Relaxed surfaces of Nb13O13Ta6Bi4 (P4mm)

Miller indices refer to the conventional cell with roughly a = 4.2 Å, c = 30.9 Å. A slab's termination, or an adsorbate's site, needn't be the most stable one. Unless it was free, the lattice is the bulk crystal's, which may come from another functional.

A (001) slab (4 Bi, 13 Nb, 13 O and 6 Ta atoms, net moment 1 μB), relaxed in r2SCAN with the first 26 atoms held:
36
Lattice="4.2374 0 0 0 4.2374 0 0 0 43.111" pbc="T T F"
Bi 2.119 2.119 11.84
Bi 0 0 14.525
Ta 2.119 0 16.671
Ta 0 2.119 16.671
O 2.119 2.119 16.756
Nb 0 0 18.719
O 2.119 0 18.709
O 0 2.119 18.709
Nb 2.119 0 20.848
Nb 0 2.119 20.848
O 2.119 2.119 20.814
Nb 0 0 22.935
O 2.119 0 22.941
O 0 2.119 22.941
Nb 2.119 0 25.048
Nb 0 2.119 25.048
O 2.119 2.119 25.051
Nb 0 0 27.16
O 2.119 0 27.156
O 0 2.119 27.156
Nb 2.119 0 29.261
Nb 0 2.119 29.261
O 2.119 2.119 29.264
O 2.119 0 31.346
O 0 2.119 31.346
Nb 0 0 31.384
Bi 2.119 2.119 7.351
Nb 0 0 7.832
Ta 2.119 0 9.617
Ta 0 2.119 9.617
Nb 0 0 11.456
O 2.119 2.119 33.161
Ta 2.119 0 33.446
Ta 0 2.119 33.446
Nb 2.119 2.119 35.35
Bi 0 0 35.813

A (001) slab (4 Bi, 13 Nb, 13 O and 6 Ta atoms, net moment 0.8 μB), relaxed in r2SCAN with the first 24 atoms held:
36
Lattice="4.2374 0 0 0 4.2374 0 0 0 43.1443" pbc="T T F"
O 2.119 2.119 13.739
Nb 2.119 0 13.773
Nb 0 2.119 13.773
Nb 0 0 15.861
O 2.119 0 15.866
O 0 2.119 15.866
Nb 2.119 0 17.973
Nb 0 2.119 17.973
O 2.119 2.119 17.976
Nb 0 0 20.086
O 2.119 0 20.081
O 0 2.119 20.081
Nb 2.119 0 22.186
Nb 0 2.119 22.186
O 2.119 2.119 22.189
Nb 0 0 24.31
O 2.119 0 24.271
O 0 2.119 24.271
O 2.119 2.119 26.092
Ta 2.119 0 26.37
Ta 0 2.119 26.37
Nb 2.119 2.119 28.307
Bi 0 0 28.586
Bi 2.119 2.119 31.304
Bi 0 0 7.402
Ta 2.119 0 9.588
Ta 0 2.119 9.588
O 2.119 2.119 9.704
O 2.119 0 11.643
O 0 2.119 11.643
Nb 0 0 11.669
Nb 0 0 31.554
Ta 2.119 0 33.449
Ta 0 2.119 33.449
Nb 0 0 35.249
Bi 2.119 2.119 35.724
